Relaxed structures: Fm-3m Al(111) on Cmce Bi2TeO6(111)

9 cells of Al(111) on 1 of Bi2TeO6(111), with [2-31] along [10-1]; the film is strained by +3.7% and +0.5% in the plane and −1.4% along its normal. The learned potential PET-MAD placed the film on the substrate, for up to three pairs of terminations. DFT then relaxed up to 6 Å on each side of the interface, with the rest of the substrate held and the rest of the film rigid, and the same atoms of each slab alone.

The interface (54 Al, 20 Bi, 60 O and 10 Te atoms), relaxed in r2SCAN+rVV10:
144
Lattice="7.591 0 0 -1.8938 8.4611 0 0 0 44.8" pbc="T T F"
O 5.007 4.561 6.601
Bi 0.14 1.989 7.08
Bi 4.16 2.17 7.14
O 1.85 0.783 7.162
O 5.882 0.809 7.175
O 1.673 6.871 7.505
O 2.172 3.449 7.967
O -0.099 4.643 7.997
O 5.749 6.951 8.238
Te 5.538 5.077 8.301
Te 1.807 5.241 8.307
O 5.341 3.182 8.737
O 3.663 5.498 8.93
O 3.793 1.149 9.047
O 0.042 1.195 9.092
Bi 0.048 8.317 9.12
Bi 3.989 8.23 9.256
O 1.3 5.634 10.075
O 5.969 5.063 10.242
Bi 3.827 2.638 10.742
Bi 0.008 2.745 10.876
O 1.903 1.464 10.987
O 5.691 1.461 11.071
O 5.313 7.604 11.241
O 2.243 7.712 11.707
Te 1.878 5.907 11.982
Te 5.673 5.907 11.982
O 1.599 4.069 12.119
O 3.776 5.477 12.081
O -0.013 6.421 12.086
O 5.952 4.194 12.661
O -0.02 1.908 12.902
O 3.776 1.871 12.911
Bi 1.915 0.644 13.231
Bi 5.637 0.627 13.159
O 5.677 6.763 13.732
O 1.882 5.902 13.93
Bi -0.053 3.561 14.431
Bi 3.816 3.577 14.503
O 1.882 2.296 14.76
O 5.677 2.334 14.751
O 3.501 0.011 15.001
O 0.263 0.135 15.542
O 3.784 7.189 15.581
Te 1.886 6.758 15.68
Te 5.681 6.758 15.68
O 5.403 4.921 15.818
O -0.012 6.328 15.78
O 2.164 5.045 16.36
O -0.012 2.722 16.609
O 3.784 2.759 16.601
Bi 1.849 1.478 16.858
Bi 5.718 1.495 16.93
O 1.89 7.614 17.431
O 5.685 6.754 17.629
Bi 3.751 4.412 18.13
Bi 0.029 4.429 18.202
O 5.685 3.148 18.459
O 1.89 3.185 18.45
O 7.305 0.862 18.7
O 4.063 1.018 19.166
O 3.808 7.12 19.343
Te 1.918 7.636 19.401
Te 5.698 7.614 19.391
O 0.005 8.11 19.384
O 1.595 5.815 19.616
O 6.021 5.925 20.145
O 3.734 3.541 20.205
O -0.046 3.604 20.324
Bi 1.918 2.35 20.54
Bi 5.567 2.308 20.583
O 7.346 0.055 21.144
O 2.372 7.862 21.298
Bi 3.786 5.395 21.701
Bi -0.27 4.947 22.08
O 5.387 3.949 22.186
O 2.114 4.004 22.232
O 3.242 1.634 22.391
O 0.032 7.546 22.445
Te -1.831 8.194 23.039
O 0.061 2.634 23.101
O 5.356 6.386 23.138
Te 1.783 8.273 23.118
O 5.714 0.399 23.257
O 2.412 6.382 23.46
Bi 2.027 2.783 23.956
Bi 5.904 2.47 24.614
O 0.861 4.709 25.12
Al 2.292 5.721 25.062
O 3.569 4.528 25.2
O 5.043 7.639 26.146
Al -0.129 4.133 26.458
Al 7.249 0.899 26.685
Al 4.319 4.236 26.748
Al 6.146 6.438 26.943
Al 3.421 7.265 26.945
Al 0.788 7.953 26.985
Al 4.589 1.506 27.07
Al 1.98 2.193 27.126
Al 0.235 2.14 29.149
Al 2.393 4.011 29.09
Al -0.289 4.931 29.115
Al 4.497 5.845 29.098
Al 5.787 0.278 29.188
Al 5.144 3.095 29.204
Al 1.791 6.793 29.247
Al -0.965 7.79 29.236
Al 3.066 1.143 29.306
Al 1.374 0.897 31.453
Al 6.224 1.837 31.453
Al 3.483 2.778 31.453
Al 0.743 3.718 31.453
Al 5.593 4.658 31.453
Al 2.852 5.598 31.453
Al 0.111 6.538 31.453
Al 4.962 7.478 31.453
Al 2.221 8.418 31.453
Al 7.348 0.584 33.717
Al 4.607 1.524 33.717
Al 1.867 2.464 33.717
Al 6.717 3.404 33.717
Al 3.976 4.344 33.717
Al 1.235 5.285 33.717
Al 6.085 6.225 33.717
Al 3.345 7.165 33.717
Al 0.604 8.105 33.717
Al 5.714 0.288 35.975
Al 2.973 1.228 35.975
Al 0.232 2.168 35.975
Al 5.083 3.108 35.975
Al 2.342 4.049 35.975
Al -0.399 4.989 35.975
Al 4.451 5.929 35.975
Al 1.711 6.869 35.975
Al -1.03 7.809 35.975
Al 1.348 0.924 38.265
Al 6.199 1.864 38.265
Al 3.458 2.804 38.265
Al 0.717 3.744 38.265
Al 5.567 4.684 38.265
Al 2.826 5.624 38.265
Al 0.086 6.564 38.265
Al 4.936 7.505 38.265
Al 2.195 8.445 38.265

The slab of Cmce Bi2TeO6(111) alone (20 Bi, 60 O and 10 Te atoms), relaxed in r2SCAN+rVV10:
90
Lattice="7.591 0 0 -1.8938 8.4611 0 0 0 32" pbc="T T F"
O 5.007 4.561 6.875
O 1.85 0.783 7.437
O 5.882 0.809 7.45
Bi 0.14 1.989 7.355
Bi 4.16 2.17 7.415
O 1.673 6.871 7.779
O 2.172 3.449 8.242
O -0.099 4.643 8.272
O 5.749 6.951 8.513
Te 5.538 5.077 8.576
Te 1.807 5.241 8.582
O 5.341 3.182 9.012
O 3.663 5.498 9.205
O 3.793 1.149 9.322
O 0.042 1.195 9.366
Bi 0.048 8.317 9.395
Bi 3.989 8.23 9.531
O 1.3 5.634 10.35
O 5.969 5.063 10.517
Bi 3.827 2.638 11.017
Bi 0.008 2.745 11.151
O 1.903 1.464 11.262
O 5.691 1.461 11.346
O 5.313 7.604 11.515
O 2.243 7.712 11.982
Te 1.878 5.907 12.257
Te 5.673 5.907 12.257
O 1.599 4.069 12.394
O 3.776 5.477 12.355
O -0.013 6.421 12.361
O 5.952 4.194 12.936
O -0.02 1.908 13.177
O 3.776 1.871 13.185
Bi 5.637 0.627 13.434
Bi 1.915 0.644 13.505
O 5.677 6.763 14.007
O 1.882 5.902 14.205
Bi -0.053 3.561 14.706
Bi 3.816 3.577 14.778
O 1.882 2.296 15.035
O 5.677 2.334 15.026
O 3.501 0.011 15.276
O 0.263 0.135 15.817
O 3.784 7.189 15.856
Te 1.886 6.758 15.955
Te 5.681 6.758 15.955
O 5.403 4.921 16.093
O -0.012 6.328 16.054
O 2.164 5.045 16.635
O -0.012 2.722 16.884
O 3.784 2.759 16.876
Bi 1.849 1.478 17.133
Bi 5.718 1.495 17.204
O 1.89 7.614 17.706
O 5.685 6.754 17.904
Bi 3.751 4.412 18.405
Bi 0.029 4.429 18.477
O 5.685 3.148 18.734
O 1.89 3.185 18.725
O 7.305 0.862 18.975
O 0.006 8.043 19.344
O 4.11 0.989 19.459
Te 1.891 7.614 19.617
Te 5.729 7.601 19.681
O 1.652 5.782 19.801
O 3.803 7.226 19.929
O 6.062 5.875 20.327
O 0.019 3.598 20.575
O 3.792 3.561 20.629
Bi 5.66 2.309 20.744
Bi 1.857 2.411 20.874
O -1.592 8.453 21.41
O 1.44 7.842 21.522
Bi -0.196 5.32 22.352
O 5.688 3.893 22.51
Bi 3.768 5.27 22.475
O 1.879 3.942 22.57
O 5.658 0.182 22.721
O 0.407 1.837 23.048
O 5.582 6.524 23.309
Te 1.926 8.275 23.279
Te 5.699 8.421 23.383
O 3.668 1.65 23.566
O 0.064 8.041 23.752
O 2.338 6.648 23.993
O -0.14 4.316 24.435
O 3.836 4.265 24.398
Bi 1.636 3.048 24.461
Bi 5.604 3.09 24.489
O 7.125 0.36 25.085

The strained slab of Fm-3m Al(111) alone (54 Al atoms), relaxed in r2SCAN+rVV10:
54
Lattice="7.591 0 0 -1.8938 8.4611 0 0 0 25.6" pbc="T T F"
Al 0.118 0.626 7.12
Al 4.968 1.566 7.12
Al 2.228 2.506 7.12
Al -0.513 3.446 7.12
Al 4.337 4.386 7.12
Al 1.596 5.326 7.12
Al -1.145 6.266 7.12
Al 3.706 7.207 7.12
Al 0.965 8.147 7.12
Al 6.084 0.322 9.41
Al 3.343 1.262 9.41
Al 0.602 2.203 9.41
Al 5.453 3.143 9.41
Al 2.712 4.083 9.41
Al -0.029 5.023 9.41
Al 4.821 5.963 9.41
Al 2.081 6.903 9.41
Al -0.66 7.843 9.41
Al 4.449 0.027 11.668
Al 1.708 0.967 11.668
Al 6.559 1.907 11.668
Al 3.818 2.847 11.668
Al 1.077 3.788 11.668
Al 5.927 4.728 11.668
Al 3.187 5.668 11.668
Al 0.446 6.608 11.668
Al 5.296 7.548 11.668
Al 0.092 0.654 13.931
Al 4.942 1.594 13.931
Al 2.201 2.534 13.931
Al -0.54 3.474 13.931
Al 4.311 4.414 13.931
Al 1.57 5.354 13.931
Al -1.171 6.295 13.931
Al 3.679 7.235 13.931
Al 0.938 8.175 13.931
Al 6.048 0.358 16.19
Al 3.308 1.298 16.19
Al 0.567 2.238 16.19
Al 5.417 3.178 16.19
Al 2.676 4.118 16.19
Al -0.064 5.058 16.19
Al 4.786 5.999 16.19
Al 2.045 6.939 16.19
Al -0.696 7.879 16.19
Al 4.423 0.053 18.48
Al 1.683 0.994 18.48
Al 6.533 1.934 18.48
Al 3.792 2.874 18.48
Al 1.052 3.814 18.48
Al 5.902 4.754 18.48
Al 3.161 5.694 18.48
Al 0.42 6.634 18.48
Al 5.271 7.574 18.48

The interface (54 Al, 20 Bi, 60 O and 10 Te atoms), relaxed in r2SCAN+rVV10:
144
Lattice="7.591 0 0 -1.8938 8.4611 0 0 0 44.8" pbc="T T F"
O 2.415 4.048 6.729
Bi 3.683 1.996 6.864
Bi -0.098 1.987 7.041
O 1.798 0.801 7.095
O 5.729 0.807 7.066
O 5.335 3.479 7.603
O 1.575 6.793 7.631
O 5.987 6.896 7.87
O -0.036 4.543 8.038
Te 1.942 5.052 8.256
Te 5.71 5.142 8.349
O 3.85 5.539 8.665
O 3.783 1.239 8.897
O -0.043 1.168 8.998
Bi 0.11 8.163 8.962
O 1.984 3.424 9.241
Bi 3.811 8.377 9.246
O 1.662 5.993 10.004
O 5.963 4.871 10.191
Bi 3.697 2.671 10.744
Bi 0.144 2.721 10.78
O 5.632 1.395 10.941
O 1.931 1.419 10.999
O 5.349 7.519 11.07
Te 1.878 5.907 11.945
Te 5.673 5.907 11.945
O -0.031 6.384 11.95
O 2.182 7.759 11.866
O 3.776 5.477 12.044
O 1.599 4.069 12.083
O 5.952 4.194 12.624
O -0.02 1.908 12.865
O 3.776 1.871 12.874
Bi 5.637 0.627 13.122
Bi 1.915 0.644 13.194
O 5.677 6.763 13.695
O 1.882 5.902 13.893
Bi -0.053 3.561 14.394
Bi 3.816 3.577 14.466
O 1.882 2.296 14.723
O 5.677 2.334 14.714
O 3.501 0.011 14.964
O 0.263 0.135 15.506
O 3.784 7.189 15.544
Te 1.886 6.758 15.643
Te 5.681 6.758 15.643
O -0.012 6.328 15.742
O 5.403 4.921 15.781
O 2.164 5.045 16.323
O -0.012 2.722 16.573
O 3.784 2.759 16.564
Bi 1.849 1.478 16.821
Bi 5.718 1.495 16.892
O 1.89 7.614 17.394
O 5.685 6.754 17.592
Bi 3.751 4.412 18.093
Bi 0.029 4.429 18.165
O 5.685 3.148 18.422
O 1.89 3.185 18.413
O 7.305 0.862 18.663
O -0.002 7.985 19.05
O 4.055 0.921 19.327
Te 1.868 7.551 19.344
O 1.689 5.705 19.426
Te 5.723 7.62 19.368
O 3.821 7.143 19.561
O 6.087 5.856 20.004
O 3.747 3.521 20.214
O -0.007 3.636 20.27
Bi 1.861 2.331 20.523
Bi 5.636 2.36 20.54
O -1.543 8.394 21.138
O 1.403 7.43 21.327
Bi -0.353 5.254 21.83
Bi 3.778 5.286 21.78
O 5.544 0.131 21.998
O 5.527 3.976 22.159
O 2.02 3.917 22.276
O 3.246 1.587 22.403
O 0.282 1.847 22.698
O 5.617 6.453 22.852
Te 2.027 8.304 22.947
Te 5.437 8.378 23.084
O 2.866 6.25 23.655
Bi 1.894 2.543 23.888
O -0.242 8.295 24.061
Bi 5.065 2.396 25.001
Al 2.789 6.117 25.352
Al -0.069 7.779 25.756
O 1.987 4.638 25.982
O 1.736 7.436 25.973
O 4.269 5.587 26.208
Al 4.202 0.466 26.923
Al 3.566 3.994 26.874
Al 5.848 5.975 26.968
Al 0.683 4.741 27.201
Al 7.078 0.133 27.27
Al 1.612 1.698 27.276
Al 6.456 2.838 27.279
Al 3.196 2.327 29.317
Al 5.267 4.216 29.343
Al 5.862 1.331 29.423
Al 2.507 5.114 29.396
Al 4.67 6.977 29.404
Al 1.884 7.939 29.407
Al 1.076 0.37 29.509
Al 0.447 3.208 29.481
Al -0.213 6.075 29.453
Al 2.693 0.705 31.683
Al -0.048 1.645 31.683
Al 4.802 2.585 31.683
Al 2.062 3.525 31.683
Al -0.679 4.465 31.683
Al 4.171 5.405 31.683
Al 1.43 6.345 31.683
Al -1.31 7.285 31.683
Al 3.54 8.225 31.683
Al 7.051 0.078 33.946
Al 4.31 1.018 33.946
Al 1.569 1.958 33.946
Al 6.419 2.898 33.946
Al 3.678 3.838 33.946
Al 0.938 4.778 33.946
Al 5.788 5.719 33.946
Al 3.047 6.659 33.946
Al 0.306 7.599 33.946
Al 1.094 0.374 36.204
Al 5.944 1.314 36.204
Al 3.203 2.254 36.204
Al 0.462 3.194 36.204
Al 5.313 4.134 36.204
Al 2.572 5.074 36.204
Al -0.169 6.014 36.204
Al 4.681 6.954 36.204
Al 1.94 7.895 36.204
Al 2.718 0.678 38.494
Al -0.022 1.618 38.494
Al 4.828 2.558 38.494
Al 2.087 3.498 38.494
Al -0.653 4.439 38.494
Al 4.197 5.379 38.494
Al 1.456 6.319 38.494
Al -1.285 7.259 38.494
Al 3.566 8.199 38.494

The slab of Cmce Bi2TeO6(111) alone (20 Bi, 60 O and 10 Te atoms), relaxed in r2SCAN+rVV10:
90
Lattice="7.591 0 0 -1.8938 8.4611 0 0 0 32" pbc="T T F"
O 2.415 4.048 7.088
Bi 3.683 1.996 7.223
O 5.729 0.807 7.425
Bi -0.098 1.987 7.4
O 1.798 0.801 7.454
O 5.335 3.479 7.962
O 1.575 6.793 7.99
O 5.987 6.896 8.229
O -0.036 4.543 8.397
Te 1.942 5.052 8.615
Te 5.71 5.142 8.708
O 3.85 5.539 9.025
O 3.783 1.239 9.256
Bi 0.11 8.163 9.321
O -0.043 1.168 9.357
O 1.984 3.424 9.6
Bi 3.811 8.377 9.606
O 1.662 5.993 10.363
O 5.963 4.871 10.55
Bi 0.144 2.721 11.14
Bi 3.697 2.671 11.103
O 5.632 1.395 11.3
O 1.931 1.419 11.358
O 5.349 7.519 11.429
O 2.182 7.759 12.226
Te 1.878 5.907 12.304
Te 5.673 5.907 12.304
O -0.031 6.384 12.309
O 1.599 4.069 12.442
O 3.776 5.477 12.403
O 5.952 4.194 12.983
O -0.02 1.908 13.224
O 3.776 1.871 13.233
Bi 5.637 0.627 13.481
Bi 1.915 0.644 13.553
O 5.677 6.763 14.054
O 1.882 5.902 14.252
Bi -0.053 3.561 14.754
Bi 3.816 3.577 14.825
O 1.882 2.296 15.082
O 5.677 2.334 15.074
O 3.501 0.011 15.323
O 0.263 0.135 15.865
O 3.784 7.189 15.903
Te 1.886 6.758 16.003
Te 5.681 6.758 16.003
O 5.403 4.921 16.14
O -0.012 6.328 16.102
O 2.164 5.045 16.682
O -0.012 2.722 16.932
O 3.784 2.759 16.923
Bi 1.849 1.478 17.18
Bi 5.718 1.495 17.252
O 1.89 7.614 17.753
O 5.685 6.754 17.951
Bi 0.029 4.429 18.524
Bi 3.751 4.412 18.452
O 5.685 3.148 18.781
O 1.89 3.185 18.772
O 7.305 0.862 19.022
O 4.081 0.983 19.521
O 3.8 7.129 19.635
Te 1.911 7.584 19.704
Te 5.676 7.6 19.687
O -0.004 8.109 19.723
O 1.59 5.757 19.791
O 6.007 5.985 20.524
O 3.728 3.626 20.642
O 0.045 3.651 20.702
Bi 5.514 2.315 20.848
Bi 1.961 2.369 20.89
O 7.222 0.122 21.441
O 2.179 7.547 21.622
O 3.707 1.621 22.412
Bi -0.049 5.117 22.411
O 5.694 3.873 22.648
Bi 3.653 5.321 22.714
O 1.885 3.8 22.768
O -0.085 8.008 22.895
Te 5.649 8.351 23.265
Te 1.823 8.448 23.363
O 5.705 0.452 23.637
O 5.42 6.604 23.765
O 0.324 1.571 23.956
O 2.14 6.71 23.994
Bi 5.758 3.025 24.584
O -0.076 4.206 24.558
O 3.856 4.218 24.566
Bi 1.967 3.017 24.78
O 3.212 0.96 24.884
